Relaxed structures: In0.75Al0.25As/InAs0.375P0.625 on InP(001)

Each layer is strained to the substrate's lattice, and an alloy is one quasirandom cell.

A superlattice of the two layers (Al5As35In43P13), relaxed in r2SCAN:
96
Lattice="8.3226 0 0 0 8.3226 0 0 0 36.3455" pbc="T T T"
Al 4.171 4.168 0.77
In 8.314 4.198 0.79
In 4.171 8.319 0.76
In 8.314 8.286 0.782
As 2.198 4.178 2.23
As 6.124 4.171 2.239
As 2.098 8.304 2.323
As 6.226 8.312 2.332
In 2.143 2.102 3.825
In 6.182 2.103 3.833
In 2.153 6.218 3.881
In 6.177 6.217 3.861
As 0.001 2.092 5.294
As 8.311 6.232 5.339
As 4.162 2.082 5.501
As 4.184 6.24 5.558
Al 4.179 0.021 6.873
In 8.296 0.02 6.87
Al 4.18 4.14 6.869
In 8.296 4.142 6.872
As 2.187 0.002 8.281
As 2.18 4.158 8.257
As 6.125 0.102 8.375
As 6.134 4.059 8.353
In 2.134 2.094 9.833
Al 6.185 2.096 9.83
In 2.141 6.227 9.827
In 6.185 6.228 9.825
As 8.223 2.081 11.201
As 0.004 6.244 11.302
As 4.263 2.181 11.369
As 4.162 6.143 11.468
In 8.307 0.031 12.823
In 8.309 4.133 12.824
In 4.175 0.025 12.862
Al 4.176 4.137 12.862
As 2.174 4.132 14.288
As 6.149 4.15 14.309
As 2.069 0.022 14.389
As 6.252 0.007 14.41
In 2.105 2.106 15.944
In 6.218 2.107 15.93
In 2.097 6.213 15.893
In 6.231 6.212 15.905
As 4.172 2.086 17.532
As 8.313 2.101 17.469
As 4.167 6.236 17.485
As 8.322 6.219 17.451
In 8.282 4.163 19.047
In 8.283 8.318 19.008
In 4.204 4.177 19.082
In 4.204 8.306 19.07
As 2.069 4.174 20.576
P 6.256 4.174 20.577
As 2.062 8.309 20.558
P 6.264 8.31 20.559
In 6.25 2.076 22.022
In 2.076 2.076 22.106
In 2.036 6.246 22.144
In 6.285 6.246 22.063
As 4.185 2.078 23.622
As 8.302 2.079 23.632
As 4.181 6.244 23.617
P 8.301 6.243 23.617
In 8.316 4.211 25.137
In 8.316 8.273 25.137
In 4.167 4.164 25.183
In 4.167 8.32 25.184
P 2.064 4.178 26.626
P 6.258 4.178 26.627
P 2.065 8.307 26.623
P 6.257 8.307 26.624
In 2.032 2.078 28.074
In 6.288 2.078 28.057
In 2.077 6.245 28.121
In 6.246 6.245 28.105
As 4.171 2.077 29.577
P 8.31 2.071 29.583
P 4.173 6.247 29.57
P 8.312 6.253 29.582
In 8.282 4.163 31.028
In 8.283 0 31.067
In 4.205 4.212 31.078
In 4.205 8.274 31.093
As 2.064 4.183 32.56
P 6.261 4.181 32.562
As 2.08 8.303 32.602
P 6.247 8.306 32.602
In 6.228 2.1 34.025
In 2.101 2.1 34.106
In 6.28 6.225 34.083
In 2.043 6.224 34.169
As 8.304 2.082 35.607
P 8.3 6.24 35.627
As 4.186 2.187 35.667
As 4.184 6.139 35.661
